Relaxed structures: amorphous Si61Sr20Al19 oxide

A learned potential made each cell by melting and quenching, and DFT then relaxed it at 0 K.

A cell of the glass, with its volume free (Al8O65Si23Sr7), relaxed in r2SCAN+rVV10:
103
Lattice="11.3457 0 0 0 11.3457 0 0 0 11.3457" pbc="T T T"
O 1.456 10.133 0.024
O 9.917 10.627 0.029
Si 10.704 3.187 0.098
O 1.95 7.607 0.054
Si 2.73 9.091 0.219
Al 11.208 9.489 0.382
O 11.031 1.715 0.603
Si 3.846 4.339 0.726
O 4.883 0.344 0.836
Si 3.532 1.305 0.867
Sr 8.261 8.213 0.867
O 2.291 4.713 1.009
O 7.179 6.205 1.123
O 4.072 2.814 1.169
O 11.07 4.356 1.195
O 7.13 10.278 1.462
O 3.47 9.088 1.589
Sr 9.018 0.823 1.664
O 4.64 5.4 1.7
O 6.598 3.685 1.935
O 10.711 8.871 1.901
O 2.501 0.851 2.027
Si 6.285 5.298 2.021
Si 5.922 11.156 1.993
Si 1.077 4.423 2.112
O 6.676 1.196 2.533
Sr 2.893 7.144 2.642
O 1.24 2.995 2.863
Si 6.231 2.647 3.128
Si 1.597 1.457 3.228
O 5.01 10.639 3.236
O 1.149 5.526 3.275
O 0.219 0.597 3.433
Si 10.358 8.728 3.471
O 6.376 5.536 3.637
O 4.776 2.622 3.744
O 9.337 7.538 3.691
O 5.599 8.06 3.76
O 9.708 10.201 3.899
O 9.201 1.344 4.111
O 0.443 8.666 4.282
O 7.257 2.981 4.363
Si 5.273 9.52 4.353
Si 10.37 0.23 4.46
O 2.341 1.458 4.64
Sr 8.602 5.582 4.745
Al 5.612 6.611 4.736
Al 3.935 2.011 5.107
Si 8.295 2.11 5.241
O 6.536 10.073 5.201
O 3.939 6.546 5.33
O 4.005 9.203 5.357
Sr 1.651 5 5.7
Si 0.856 9.001 5.835
O 9.179 3.245 5.925
O 10.511 0.276 6.043
O 1.657 10.371 5.991
O 4.382 0.687 6.142
O 6.583 6.443 6.14
O 1.868 7.711 6.116
O 7.533 1.026 6.211
O 3.533 3.397 6.15
Si 3.49 7.882 6.162
Si 7.03 10.854 6.494
Al 2.823 0.105 6.724
O 10.928 8.943 6.805
O 8.357 9.935 7.023
Al 10.073 10.389 7.185
O 11.141 4.477 7.383
O 8.488 5.44 7.423
Al 9.479 3.998 7.475
O 2.322 1.578 7.71
Si 3.16 2.975 7.679
Si 7.043 6.12 7.667
O 3.93 8.018 7.724
O 6.192 10.459 7.847
O 3.12 10.51 8.217
O 2.317 4.214 8.253
Al 7.352 9.178 8.375
O 6.04 5.09 8.467
O 7.097 7.51 8.466
O 4.566 2.847 8.562
O 8.846 2.895 8.634
Si 3.104 9.004 8.762
O 10.108 11.078 8.805
Al 0.717 4.515 8.873
O 1.624 8.384 8.948
Si 5.429 3.949 9.425
Sr 4.92 0.426 9.496
O 0.653 6.008 9.662
Sr 0.913 0.864 9.856
O 8.018 9.702 9.875
Si 8.187 2.594 10.036
O 0.124 3.335 10.015
Si 9.065 10.919 10.037
O 6.603 3.012 10.09
Si 0.878 7.482 10.116
O 8.189 0.953 10.317
O 3.769 9.179 10.254
O 4.452 4.559 10.574
O 10.861 8.213 10.584
O 3.025 1.255 10.712
O 9.041 3.262 11.252

A cell of the glass, with its volume free (Al6O63Si23Sr8), relaxed in r2SCAN+rVV10:
100
Lattice="11.2911 0 0 0 11.2911 0 0 0 11.2911" pbc="T T T"
O 10.731 6.705 0.031
O 6.462 4.678 0.073
Si 9.481 9.858 0.138
O 6.977 0.39 0.162
O 3.084 1.606 0.23
Al 1.078 9.73 0.268
O 1.685 5.45 0.359
O 1.72 8.117 0.468
Sr 8.864 5.447 0.834
Al 5.556 5.983 0.795
Si 0.81 6.778 0.83
O 6.689 7.345 0.774
Si 6.374 0.252 1.668
Si 3.683 1.937 1.698
O 10.493 3.991 1.726
O 9.494 9.774 1.735
O 5.036 1.103 1.837
O 0.867 10.616 1.882
O 10.505 1.451 2.067
O 3.972 3.479 2.077
O 5.999 10.031 2.159
O 5.468 5.621 2.508
O 0.704 6.672 2.47
Al 10.406 11.075 2.467
O 7.5 0.902 2.629
O 3.344 10.187 2.554
O 2.507 1.383 2.683
Si 10.285 2.867 2.833
Si 2.08 11.131 2.905
O 9.323 6.724 3.011
Si 5.026 4.195 3.148
O 6.345 3.253 3.21
Si 4.776 9.844 3.279
Sr 7.078 7.558 3.463
Si 10.794 6.9 3.578
Si 7.411 2.149 3.693
O 8.849 2.858 3.661
O 4.702 8.364 3.812
O 0.104 3.033 3.98
O 11.289 8.415 4.117
O 10.179 10.867 4.141
O 1.647 10.905 4.422
O 5.102 10.96 4.434
O 4.415 4.4 4.605
Sr 2.616 7.7 4.836
O 11.181 6.011 4.9
Si 10.461 9.543 4.977
O 6.894 1.514 5.103
O 9.085 8.816 5.356
Si 0.554 2.847 5.503
O 2.144 2.963 5.519
Si 6.072 0.204 5.634
O 6.815 7.745 5.884
Si 1.08 11.28 5.94
O 0.192 1.337 6.013
Al 3.419 4.013 5.971
O 7.137 10.397 6.15
O 0.116 9.982 6.253
Si 10.768 5.53 6.428
Si 7.811 8.895 6.38
O 11.108 3.939 6.451
O 2.916 5.558 6.6
O 2.386 0.097 6.836
O 5.18 0.501 6.948
O 9.366 5.974 7.01
Al 3.609 1.204 7.299
O 4.028 2.956 7.251
O 2.651 8.042 7.3
O 0.558 6.335 7.429
Si 2.173 6.557 7.631
Sr 7.065 6.223 7.761
O 8.258 8.835 7.907
O 5.25 4.781 8.913
Sr 6.639 10.644 8.872
O 3.251 1.453 9.029
Al 4.15 3.192 9.027
Sr 10.16 7.556 8.976
O 7.741 4.018 9.103
O 2.419 6.366 9.243
O 8.305 1.422 9.271
O 10.412 3.376 9.449
Si 8.909 2.992 9.562
O 5.989 8.278 9.602
Sr 3.636 8.559 9.757
O 5.571 2.551 9.933
Si 6.282 4.004 9.909
O 8.125 6.696 9.97
O 2.916 3.932 10.055
O 4.591 10.809 10.211
Si 3.316 0.455 10.333
Si 2.875 5.459 10.529
O 2.056 10.716 10.526
Si 7.197 7.858 10.571
O 10.858 9.41 10.732
O 8.164 9.209 10.763
Si 8.295 1.166 10.92
O 9.531 0.185 11.15
O 4.107 6.267 11.184
O 8.561 2.729 11.252
Sr 0.638 3.08 11.265

A cell of the glass, with its volume free (Al8O63Si22Sr7), relaxed in r2SCAN+rVV10:
100
Lattice="11.4509 0 0 0 11.4509 0 0 0 11.4509" pbc="T T T"
O 2.666 3.7 0.166
O 0.52 5.639 0.233
O 9.324 5.483 0.374
O 4.347 6.35 0.394
Si 8.041 6.455 0.388
O 10.325 2.016 0.795
O 6.322 0.166 0.916
Sr 6.078 2.969 0.897
Sr 1.316 1.595 1.248
Al 1.621 4.744 1.184
O 8.786 0.125 1.697
Si 9.226 1.682 1.913
Si 4.233 5.998 1.987
O 7.709 6.731 1.972
Si 7.299 11.023 2.035
O 8.123 2.805 2.089
O 7.376 9.397 2.114
O 0.776 3.718 2.3
O 2.701 5.577 2.273
O 5.264 4.853 2.475
O 4.43 7.487 2.628
Si 7.67 8.038 2.918
O 2.676 1.556 3.107
O 10.072 1.562 3.374
O 6.865 0.214 3.465
Sr 10.259 4.325 3.638
O 5.041 9.875 3.618
O 9.081 8.153 3.725
Si 4.968 8.3 3.881
Sr 2.416 3.843 4.105
O 6.532 7.754 4.065
Si 2.925 0.685 4.406
O 9.404 10.628 4.525
O 2.218 10.67 4.452
Si 5.699 11.105 4.452
O 4.513 0.721 4.684
Si 9.902 0.696 4.711
Sr 6.31 5.088 4.887
Si 9.495 9.073 4.973
O 3.858 5.408 5.217
O 10.766 6.161 5.249
O 4.117 8.045 5.198
O 11.176 8.879 5.237
O 0.236 3.175 5.349
O 11.418 0.433 5.379
O 8.549 3.975 5.433
O 1.778 7.155 5.64
Al 0.974 10.271 5.556
O 2.306 1.56 5.691
O 9.157 1.434 5.925
Si 3.359 6.769 5.869
Si 0.201 7.278 5.924
O 6.291 10.811 5.893
O 6.6 2.22 5.992
Si 0.752 1.866 6.052
Si 8.105 2.692 6.255
O 8.626 8.856 6.311
O 7.683 6.369 6.587
Al 6.176 0.749 6.934
Si 7.536 7.844 7.155
O 5.994 8.317 7.232
O 1.133 10.243 7.238
O 3.757 6.81 7.435
Sr 9.688 5.294 7.466
O 11.274 7.476 7.458
O 0.457 1.654 7.612
O 4.818 1.188 7.896
O 8.243 3.039 7.905
O 7.6 0.539 7.988
Sr 10.179 11.098 8.027
Si 4.681 7.963 8.142
O 3.812 9.281 8.278
Al 2.233 9.896 8.586
O 8.051 7.954 8.687
Al 1.589 1.717 8.941
O 2.494 3.216 8.937
Si 8.046 1.754 8.961
O 2.658 0.238 9.05
Al 11.354 8.009 9.161
Si 4.249 0.711 9.305
O 9.53 1.415 9.492
O 5.205 7.19 9.501
O 10.089 9.218 9.532
O 1.329 8.843 9.587
O 10.562 6.524 9.689
Si 8.557 8.859 9.939
O 4.681 4.528 10.043
O 5.098 11.024 9.999
O 10.506 3.975 10.061
Si 3.441 3.447 10.213
O 7.814 10.236 10.24
O 7.068 1.727 10.253
O 0.666 1.552 10.369
O 4.168 1.968 10.423
Al 10.578 2.31 10.543
Si 5.228 5.991 10.563
Al 6.631 11.418 10.649
Si 10.653 5.399 10.831
O 6.779 5.709 11.098
O 8.391 7.891 11.23

A cell of the glass, with its volume free (Al6O63Si23Sr8), relaxed in r2SCAN+rVV10:
100
Lattice="11.1588 0 0 0 11.1588 0 0 0 11.1588" pbc="T T T"
Si 7.7 2.238 0.019
Si 2.736 0.616 0.182
O 6.09 2.328 0.2
O 5.736 7.741 0.542
O 8.329 8.436 0.506
O 1.022 8.632 0.464
O 8.179 0.834 0.678
O 8.297 3.497 0.846
O 3.662 10.636 0.78
Si 0.184 1.898 0.99
O 10.271 10.316 1.019
O 1.484 0.964 1.161
O 0.484 3.484 1.322
O 8.983 5.955 1.394
O 3.43 7.013 1.541
O 6.43 5.347 1.597
Si 9.25 0.244 1.749
Si 7.903 4.771 1.74
Si 0.16 9.209 1.691
Si 8.869 7.534 1.764
Al 5.204 6.6 1.852
O 10.254 1.473 2.131
O 10.341 7.996 2.204
O 1.649 5.405 2.397
Sr 5.113 11.149 2.646
Si 0.74 4.127 2.797
Si 2.98 6.184 2.872
O 7.794 7.68 2.941
O 8.48 10.7 2.931
O 0.863 9.856 2.97
O 4.351 5.378 3.1
O 3.799 1.874 3.177
O 8.097 4.217 3.305
O 5.223 8.057 3.259
O 10.612 4.822 3.45
O 1.467 3.14 3.774
Si 6.68 8.042 4.032
O 3.291 9.893 3.95
Si 2.626 2.072 4.223
Sr 5.547 3.384 4.167
O 2.649 7.079 4.192
Si 1.754 10.338 4.23
O 6.561 1.186 4.297
Si 9.3 4.594 4.347
O 1.712 0.753 4.521
Al 3.864 8.341 4.482
Al 7.756 11.107 4.475
O 6.92 9.447 4.747
O 6.438 6.761 4.987
O 8.846 5.945 5.12
O 9.707 3.541 5.517
O 1.164 9.553 5.538
O 3.269 2.752 5.56
O 8.734 0.085 5.859
Si 7.393 5.812 5.906
O 6.906 4.319 6.094
O 4.047 8.348 6.193
O 0.978 4.202 6.566
Sr 1.975 6.637 6.631
Si 10.577 3.894 6.878
Sr 8.222 9.242 6.935
Sr 7.789 1.859 7.023
Al 2.51 3.389 6.986
Si 0.745 9.626 7.113
O 7.506 6.746 7.247
O 3.205 11.148 7.286
O 10.545 8.876 7.437
Al 3.636 9.473 7.444
O 3.456 4.797 7.512
O 10.026 5.287 7.573
O 10.215 2.644 7.826
O 0.677 11.108 7.819
O 1.988 8.805 7.91
O 2.15 2.24 8.226
O 7.048 10.871 8.201
Si 2.116 0.645 8.286
O 5.496 5.997 8.824
Si 7.011 6.483 8.771
O 4.733 9.534 8.815
Si 4.121 5.111 8.98
Si 9.759 5.623 9.172
Si 5.845 10.679 9.218
O 5.121 0.991 9.391
O 8.128 5.524 9.437
O 7.171 7.971 9.417
Al 9.99 2.744 9.55
O 4.691 3.681 9.536
O 8.257 2.353 9.667
O 10.456 6.956 9.695
O 3.051 5.961 9.825
Sr 10.593 9.358 9.849
O 2.208 0.113 9.855
O 10.446 4.385 9.975
Si 4.833 2.289 10.323
O 10.808 1.712 10.652
O 6.405 10.093 10.687
Sr 3.397 8.534 10.774
Si 6.871 8.553 10.92
Sr 1 5.872 11.147
O 3.479 2.059 11.156

A cell of the glass, with its volume free (Al8O65Si23Sr7), relaxed in r2SCAN+rVV10:
103
Lattice="11.4218 0 0 0 11.4218 0 0 0 11.4218" pbc="T T T"
O 2.659 7.049 0.085
O 8.804 11.32 0.066
Si 7.403 3.35 0.403
O 8.343 8.71 0.58
Al 2.751 5.48 0.83
Sr 0.466 7.912 0.775
Si 5.513 5.488 0.912
O 9.597 6.465 0.955
O 5.825 0.811 1.057
O 6.112 3.978 1.182
Si 8.672 10.269 1.243
O 6.665 6.551 1.266
O 8.264 2.653 1.54
O 1.196 5.582 1.645
Al 8.17 7.204 1.666
O 4.165 5.465 1.805
O 1.297 2.952 1.905
O 1.575 9.929 1.986
O 10.073 10.03 2.031
O 2.842 0.781 2.125
O 4.526 10.247 2.101
O 7.336 10.415 2.182
O 10.398 4.266 2.286
Si 5.877 11.189 2.293
Si 0.532 4.352 2.444
Si 2.987 10.585 2.606
Si 1.753 1.734 2.915
Al 9.039 3.423 2.901
Al 0.107 10.57 2.929
O 0.5 0.807 3.228
O 8.231 7.173 3.417
O 5.874 0.675 3.643
O 7.904 4.509 3.756
O 5.815 5.951 3.862
O 9.496 2.24 4.033
Sr 5.54 3.118 4.012
O 0.948 4.517 4.027
O 2.591 2.493 4.104
Si 7.417 5.973 4.189
O 3.572 7.588 4.218
O 2.891 10.337 4.178
O 3.588 4.879 4.446
O 11.233 9.762 4.416
Si 4.396 6.294 4.607
Si 2.267 3.978 4.761
O 6.374 9.791 4.801
Sr 8.799 9.012 5.043
Al 6.755 0.179 5.133
O 8.552 11.382 5.067
Al 3.017 8.925 5.214
Si 8.889 1.546 5.306
O 7.286 1.95 5.608
O 7.509 6.339 5.798
O 1.515 8.506 6.021
Si 0.308 9.61 5.957
O 4.881 6.451 6.162
O 2.152 3.846 6.348
Si 5.717 9.642 6.263
O 4.618 2.697 6.399
O 4.153 9.371 6.487
O 9.851 1.859 6.569
O 0.933 10.967 6.602
O 10.449 9.047 6.738
O 6.05 11.162 6.826
Si 6.311 6.799 6.852
O 6.537 8.43 7.014
Si 3.216 2.872 7.142
O 2.412 1.5 7.412
O 10.873 5.128 7.639
Si 1.361 0.362 7.929
Sr 6.417 2.097 7.929
Sr 0.052 7.31 7.935
Si 9.974 1.643 8.161
O 6.297 6.157 8.3
O 8.673 0.82 8.617
O 11.398 0.994 8.555
O 3.495 3.613 8.591
Si 10.942 4.265 8.932
O 9.868 3.042 8.973
Sr 4.316 10.3 8.981
O 2.214 5.951 9.094
O 2.087 11.11 9.182
O 0.996 3.579 9.262
O 3.953 7.864 9.33
Si 2.401 4.394 9.496
O 8.689 9.494 9.47
Al 5.454 6.92 9.64
O 1.206 8.252 9.828
Al 8.24 11.123 9.845
Si 2.528 7.364 9.926
O 8.766 6.929 10.015
O 6.488 11.325 9.967
O 6.432 8.257 10.189
O 4.349 1.2 10.261
O 10.684 5.184 10.305
Si 8.011 8.337 10.311
O 6.792 2.377 10.642
O 5.122 5.679 10.782
Si 5.801 1.067 10.891
Sr 2.114 1.589 10.875
O 8.209 4.534 11.048
Si 9.311 5.704 10.968
O 2.702 4.173 11.064

A cell of the glass, with its volume free (Al6O63Si23Sr8), relaxed in r2SCAN+rVV10:
100
Lattice="11.4369 0 0 0 11.4369 0 0 0 11.4369" pbc="T T T"
O 4.518 7.413 0.05
O 3.766 9.989 0.044
Si 10.708 2.591 0.076
Sr 8.457 4.926 0.197
O 11.262 4.06 0.4
Al 1.145 5.198 0.395
O 7.232 7.35 0.916
O 1.163 10.947 0.889
Sr 8.285 0.603 1.149
O 10.936 1.548 1.316
Al 2.738 10.341 1.397
O 2.145 5 1.823
Si 0.143 0.199 1.933
O 6.96 4.306 2.02
O 7.183 9.955 1.999
Sr 5.193 6.005 2.194
Si 7.481 8.374 2.178
O 10.244 10.78 2.288
O 3.503 0.153 2.414
O 2.613 8.926 2.372
O 9.065 8.149 2.645
O 2.677 2.585 2.87
O 7.134 1.815 3.085
Si 1.952 4.021 3.076
Si 7.515 3.375 3.193
O 0.998 0.578 3.276
O 9.172 3.551 3.278
Al 10.133 9.376 3.341
Si 2.551 1.051 3.385
O 0.388 3.821 3.403
O 6.547 7.704 3.36
Sr 5.8 11.249 3.474
Si 1.894 8.763 3.799
O 0.316 8.999 3.766
Si 10.445 3.82 4.242
O 2.121 7.206 4.217
O 2.798 4.694 4.305
O 6.94 4.191 4.554
O 10.272 5.394 4.799
O 9.188 9.539 4.844
O 3.071 0.853 4.907
Sr 8.328 7.189 4.854
O 2.711 9.693 4.871
Si 2.4 5.993 5.187
O 10.567 2.852 5.492
O 4.956 10.846 5.821
Si 3.243 10.907 5.818
Si 6.897 4.233 6.149
O 1.136 5.602 6.118
O 3.671 6.349 6.106
O 10.139 0.16 6.23
Si 10.993 5.857 6.214
Si 9.071 10.432 6.178
O 7.5 10.982 6.176
O 10.53 7.373 6.503
O 5.39 4.414 6.687
O 7.785 5.529 6.694
Al 10.623 1.722 6.778
O 7.575 2.931 6.78
Si 6.126 10.572 6.928
O 6.123 8.976 7.238
Si 4.445 5.583 7.283
O 2.746 10.903 7.285
O 10.284 4.957 7.364
O 9.246 9.565 7.559
O 0.584 1.461 7.798
Si 8.864 5.453 7.974
O 5.346 6.646 8.047
O 9.456 1.888 8.149
Al 10.029 8.088 8.053
Si 8.138 2.752 8.311
O 3.426 4.847 8.292
O 5.918 11.348 8.34
Si 5.635 8.157 8.548
O 0.951 3.913 8.667
O 8.999 6.838 8.724
O 1.34 6.517 8.817
O 8.368 4.258 8.944
Si 1.149 2.33 9.038
Si 2.004 5.056 9.083
O 6.906 2.185 9.158
O 4.263 8.796 9.195
O 11.168 8.537 9.318
Sr 10.253 11.223 9.26
Sr 3.512 11.356 9.414
O 2.654 2.099 9.516
Si 6.621 0.641 9.703
O 6.69 8.067 9.723
Si 0.811 7.531 10.019
O 7.991 11.402 10.164
O 0.089 1.902 10.258
Sr 4.697 3.388 10.354
O 2.095 8.376 10.517
O 2.412 4.888 10.635
O 5.43 0.929 10.723
Si 3.682 8.558 10.737
O 6.134 5.275 10.924
Al 6.193 6.994 10.987
O 9.124 2.605 11.308
O 0.311 6.644 11.266
